Relaxed structures: Pm-3n Mo3Ge(100) on I4/mcm Mo5Si3(100)

2 cells of Mo3Ge(100) on 1 of Mo5Si3(100), with [010] along [001]; the film is strained by −0.8% and −2.3% in the plane and +1.0% along its normal. The learned potential PET-MAD placed the film on the substrate, for up to three pairs of terminations. DFT then relaxed up to 6 Å on each side of the interface, with the rest of the substrate held and the rest of the film rigid, and the same atoms of each slab alone.

The interface (10 Ge, 60 Mo and 18 Si atoms), relaxed in r2SCAN+rVV10:
88
Lattice="4.892 0 0 0 9.6335 0 0 0 38.4" pbc="T T F"
Mo 2.463 2.57 6.606
Mo 0.019 7.062 6.608
Si 1.227 4.809 6.879
Si 3.674 4.82 6.88
Mo 1.225 0.005 7.234
Mo 3.669 9.629 7.231
Mo 0.005 2.651 7.765
Mo 2.446 6.98 7.765
Si 2.449 1.615 8.799
Si 4.89 8.021 8.798
Mo 2.451 4.139 9.162
Mo 0.004 5.494 9.161
Mo 0.002 0.751 9.764
Mo 2.445 8.885 9.765
Si 0.003 3.202 10.253
Si 2.447 6.433 10.252
Mo 2.447 2.168 11.184
Mo 0 7.466 11.184
Si 1.223 0 11.891
Si 3.669 0 11.891
Mo 1.223 4.817 11.891
Mo 3.669 4.817 11.891
Mo 0 2.157 12.63
Mo 2.446 7.477 12.63
Si 2.446 3.205 13.502
Si 0 6.428 13.502
Mo 2.446 0.74 14.048
Mo 0 8.894 14.048
Mo 0 4.077 14.55
Mo 2.446 5.556 14.55
Si 0.007 1.638 15.081
Si 2.451 7.994 15.117
Mo 2.452 2.699 15.948
Mo 0.004 6.912 15.899
Mo 1.246 0.038 16.654
Mo 3.659 0.043 16.654
Si 1.23 4.813 16.779
Si 3.676 4.813 16.78
Mo 0.008 2.641 17.448
Mo 2.454 6.947 17.568
Si 0.001 8.002 18.023
Si 2.452 1.662 18.275
Mo 2.461 4.119 19.001
Mo 0.014 5.591 18.977
Mo 2.466 8.899 19.272
Mo 0.021 0.567 19.411
Si 0.015 3.123 19.856
Si 0.034 7.769 20.202
Mo 2.466 6.5 20.515
Mo 2.47 1.744 20.733
Mo 1.243 4.153 21.888
Mo 3.697 4.153 21.89
Ge 0.029 1.691 21.963
Mo 1.263 8.961 22.031
Mo 3.684 8.967 22.028
Ge 0.025 6.454 22.163
Mo 2.476 1.749 23.21
Mo 2.472 6.552 23.159
Ge 2.474 4.161 24.414
Mo 0.03 0.552 24.469
Mo 0.027 2.952 24.46
Mo 0.03 5.34 24.51
Mo 0.027 7.777 24.504
Ge 2.475 8.962 24.476
Mo 2.475 1.755 25.706
Mo 2.474 6.552 25.686
Ge 0.029 1.746 26.951
Mo 1.251 4.154 26.95
Mo 3.698 4.154 26.95
Ge 0.029 6.562 26.951
Mo 1.251 8.97 26.95
Mo 3.698 8.97 26.95
Mo 2.474 1.746 28.23
Mo 2.474 6.562 28.23
Ge 2.477 4.154 29.332
Ge 2.477 8.971 29.332
Mo 0.03 0.549 29.395
Mo 0.03 2.947 29.395
Mo 0.03 5.366 29.395
Mo 0.03 7.764 29.395
Mo 2.477 1.745 30.812
Mo 2.477 6.562 30.812
Mo 1.26 4.155 31.646
Mo 3.695 4.151 31.642
Mo 1.26 8.972 31.646
Mo 3.695 8.968 31.642
Ge 0.029 1.746 31.868
Ge 0.029 6.563 31.868

The strained slab of Pm-3n Mo3Ge(100) alone (10 Ge and 30 Mo atoms), relaxed in r2SCAN+rVV10:
40
Lattice="4.892 0 0 0 9.6335 0 0 0 24" pbc="T T F"
Mo 2.514 1.731 6.515
Mo 2.514 6.55 6.515
Ge 0.068 1.775 7.395
Ge 0.068 6.592 7.395
Mo 1.297 4.179 7.632
Mo 3.73 4.179 7.632
Mo 1.298 8.995 7.632
Mo 3.73 8.995 7.632
Mo 2.514 1.765 8.839
Mo 2.514 6.581 8.839
Mo 0.068 0.562 10.039
Mo 0.068 2.963 10.04
Mo 0.068 5.379 10.039
Mo 0.068 7.78 10.04
Ge 2.514 4.174 10.078
Ge 2.514 8.991 10.078
Mo 2.514 1.766 11.354
Mo 2.514 6.582 11.354
Ge 0.068 1.764 12.556
Mo 1.29 4.173 12.556
Mo 3.737 4.173 12.556
Ge 0.068 6.581 12.556
Mo 1.29 8.989 12.556
Mo 3.737 8.989 12.556
Mo 2.513 1.764 13.836
Mo 2.513 6.581 13.836
Ge 2.516 4.173 14.937
Ge 2.516 8.99 14.937
Mo 0.069 0.568 15.001
Mo 0.069 2.966 15.001
Mo 0.069 5.385 15.001
Mo 0.069 7.783 15.001
Mo 2.516 1.764 16.418
Mo 2.516 6.581 16.418
Mo 3.734 4.17 17.247
Mo 3.734 8.987 17.247
Mo 1.299 4.174 17.251
Mo 1.299 8.991 17.251
Ge 0.068 1.765 17.474
Ge 0.068 6.582 17.474

The interface (10 Ge, 60 Mo and 18 Si atoms), relaxed in r2SCAN+rVV10:
88
Lattice="4.892 0 0 0 9.6335 0 0 0 40.32" pbc="T T F"
Si 2.435 1.567 7.241
Si 0.001 8.067 7.237
Mo 2.451 4.005 7.944
Mo 0.002 5.633 7.944
Mo 4.887 0.711 8.341
Mo 2.446 8.925 8.344
Si 0.007 3.202 8.716
Si 2.447 6.435 8.719
Mo 2.449 2.172 9.711
Mo 0.001 7.466 9.71
Si 1.222 0.003 10.446
Si 3.668 0.001 10.447
Mo 1.223 4.818 10.42
Mo 3.67 4.818 10.419
Mo 0.001 2.188 11.152
Mo 2.447 7.449 11.152
Si 2.446 3.203 12.05
Si 0 6.433 12.05
Mo 2.446 0.74 12.574
Mo 0 8.894 12.574
Mo 0 4.077 13.077
Mo 2.446 5.556 13.077
Si 0 1.611 13.622
Si 2.446 8.022 13.622
Mo 2.446 2.66 14.494
Mo 0 6.974 14.494
Mo 1.223 0 15.234
Mo 3.669 0 15.234
Si 1.223 4.817 15.234
Si 3.669 4.817 15.234
Mo 4.891 2.667 15.949
Mo 2.446 6.965 15.981
Si 2.445 1.616 16.826
Si 4.891 8.025 16.871
Mo 2.445 4.074 17.393
Mo 4.891 5.566 17.392
Mo 4.89 0.769 17.857
Mo 2.445 8.924 17.865
Si 4.89 3.219 18.431
Si 2.445 6.4 18.44
Mo 2.444 2.261 19.278
Mo 4.89 7.457 19.346
Si 1.18 0.033 20.023
Si 3.707 0.032 20.024
Mo 1.209 4.768 20.098
Mo 3.678 4.768 20.099
Mo 2.444 7.606 20.613
Mo 4.888 2.18 20.789
Mo 2.441 0.921 21.955
Mo 2.439 5.681 22.192
Ge 4.885 5.708 22.867
Mo 1.231 3.284 23.109
Mo 3.647 3.284 23.109
Ge 4.886 0.845 23.154
Mo 1.193 8.091 23.28
Mo 3.685 8.091 23.281
Mo 2.439 0.89 24.437
Mo 2.438 5.692 24.576
Mo 4.884 2.104 25.659
Ge 2.438 3.279 25.652
Mo 4.884 4.513 25.657
Mo 4.884 6.9 25.694
Ge 2.438 8.133 25.701
Mo 4.884 9.327 25.709
Mo 2.438 0.898 26.941
Mo 2.438 5.705 26.973
Ge 4.884 0.894 28.179
Mo 1.214 3.302 28.179
Mo 3.661 3.302 28.179
Ge 4.884 5.71 28.179
Mo 1.214 8.118 28.179
Mo 3.661 8.118 28.179
Mo 2.437 0.894 29.459
Mo 2.437 5.71 29.459
Mo 4.885 2.095 30.624
Ge 2.44 3.302 30.561
Mo 4.885 4.514 30.624
Mo 4.885 6.912 30.624
Ge 2.44 8.119 30.561
Mo 4.885 9.331 30.624
Mo 2.441 0.893 32.041
Mo 2.441 5.71 32.041
Mo 1.224 3.303 32.875
Mo 3.658 3.299 32.871
Mo 1.224 8.12 32.875
Mo 3.658 8.116 32.871
Ge 4.885 0.894 33.097
Ge 4.885 5.711 33.097

The interface (10 Ge, 60 Mo and 18 Si atoms), relaxed in r2SCAN+rVV10:
88
Lattice="4.892 0 0 0 9.6335 0 0 0 40.32" pbc="T T F"
Si 2.435 1.567 7.1
Si 0.001 8.067 7.096
Mo 2.451 4.005 7.803
Mo 0.002 5.633 7.803
Mo 4.887 0.711 8.2
Mo 2.446 8.925 8.203
Si 0.007 3.202 8.575
Si 2.447 6.435 8.578
Mo 2.449 2.172 9.57
Mo 0.001 7.466 9.569
Si 1.222 0.003 10.305
Si 3.668 0.001 10.306
Mo 1.223 4.818 10.279
Mo 3.67 4.818 10.278
Mo 0.001 2.188 11.011
Mo 2.447 7.449 11.011
Si 2.446 3.203 11.909
Si 0 6.433 11.909
Mo 2.446 0.74 12.433
Mo 0 8.894 12.433
Mo 0 4.077 12.936
Mo 2.446 5.556 12.936
Si 0 1.611 13.481
Si 2.446 8.022 13.481
Mo 2.446 2.66 14.353
Mo 0 6.974 14.353
Mo 1.223 0 15.092
Mo 3.669 0 15.092
Si 1.223 4.817 15.092
Si 3.669 4.817 15.092
Mo 0 2.657 15.83
Mo 2.446 6.981 15.784
Si 2.446 1.615 16.741
Si 0 8.059 16.693
Mo 2.446 4.047 17.242
Mo 0 5.55 17.212
Mo 0 0.775 17.814
Mo 2.446 8.941 17.757
Si 2.446 6.364 18.157
Si 0 3.194 18.346
Mo 0 7.453 19.084
Mo 2.446 2.216 19.301
Mo 1.205 4.838 19.899
Mo 3.688 4.838 19.898
Si 1.221 0.002 19.974
Si 3.671 0.002 19.974
Mo 2.446 7.411 20.292
Mo 0 2.186 20.825
Mo 2.446 1.053 22.145
Mo 2.446 3.457 22.186
Ge 0 4.691 22.268
Mo 2.446 5.851 22.454
Ge 0 9.483 22.471
Mo 2.446 8.296 22.554
Mo 0 2.281 23.433
Mo 0 7.092 23.444
Ge 2.446 2.267 24.72
Mo 1.221 4.642 24.787
Mo 3.67 4.642 24.787
Ge 2.446 7.069 24.875
Mo 1.228 9.531 24.865
Mo 3.664 9.531 24.865
Mo 0 2.272 26.018
Mo 0 7.089 25.982
Mo 2.446 1.065 27.283
Mo 2.445 3.474 27.283
Ge 4.891 4.678 27.283
Mo 2.446 5.881 27.283
Mo 2.445 8.291 27.283
Ge 4.891 9.495 27.283
Mo 0.002 2.268 28.504
Mo 0.002 7.085 28.504
Ge 2.448 2.272 29.718
Ge 2.448 7.089 29.718
Mo 1.204 4.679 29.784
Mo 3.687 4.679 29.786
Mo 1.204 9.496 29.784
Mo 3.687 9.495 29.786
Mo 0 2.27 30.987
Mo 0 7.087 30.987
Mo 2.445 1.066 32.128
Mo 2.443 3.473 32.134
Mo 2.445 5.883 32.128
Mo 2.443 8.29 32.134
Ge 4.886 4.68 32.579
Ge 4.886 9.497 32.579
Mo 0.003 2.271 33.321
Mo 0.003 7.088 33.321

The strained slab of Pm-3n Mo3Ge(100) alone (10 Ge and 30 Mo atoms), relaxed in r2SCAN+rVV10:
40
Lattice="4.892 0 0 0 9.6335 0 0 0 24" pbc="T T F"
Ge 0.001 4.799 6.416
Ge 0.001 9.615 6.416
Mo 2.448 1.177 6.672
Mo 2.447 3.601 6.675
Mo 2.448 5.994 6.672
Mo 2.446 8.417 6.675
Mo 0.002 2.39 7.543
Mo 0.001 7.207 7.543
Ge 2.447 2.389 9.016
Mo 1.213 4.798 8.963
Mo 3.681 4.798 8.964
Ge 2.447 7.206 9.016
Mo 1.213 9.615 8.963
Mo 3.681 9.615 8.964
Mo 0.002 2.39 10.131
Mo 0.002 7.206 10.131
Mo 2.448 1.185 11.441
Mo 2.446 3.595 11.441
Ge 0.001 4.798 11.441
Mo 2.448 6.002 11.441
Mo 2.446 8.412 11.441
Ge 0.001 9.615 11.441
Mo 0.003 2.389 12.662
Mo 0.003 7.205 12.662
Ge 2.45 2.393 13.876
Mo 1.205 4.799 13.942
Mo 3.688 4.799 13.944
Ge 2.45 7.209 13.876
Mo 1.205 9.616 13.942
Mo 3.688 9.616 13.944
Mo 0.002 2.39 15.146
Mo 0.002 7.207 15.146
Mo 2.446 1.187 16.286
Mo 2.444 3.593 16.292
Mo 2.446 6.003 16.286
Mo 2.444 8.41 16.292
Ge 4.888 4.801 16.737
Ge 4.888 9.617 16.737
Mo 0.004 2.391 17.479
Mo 0.004 7.208 17.479
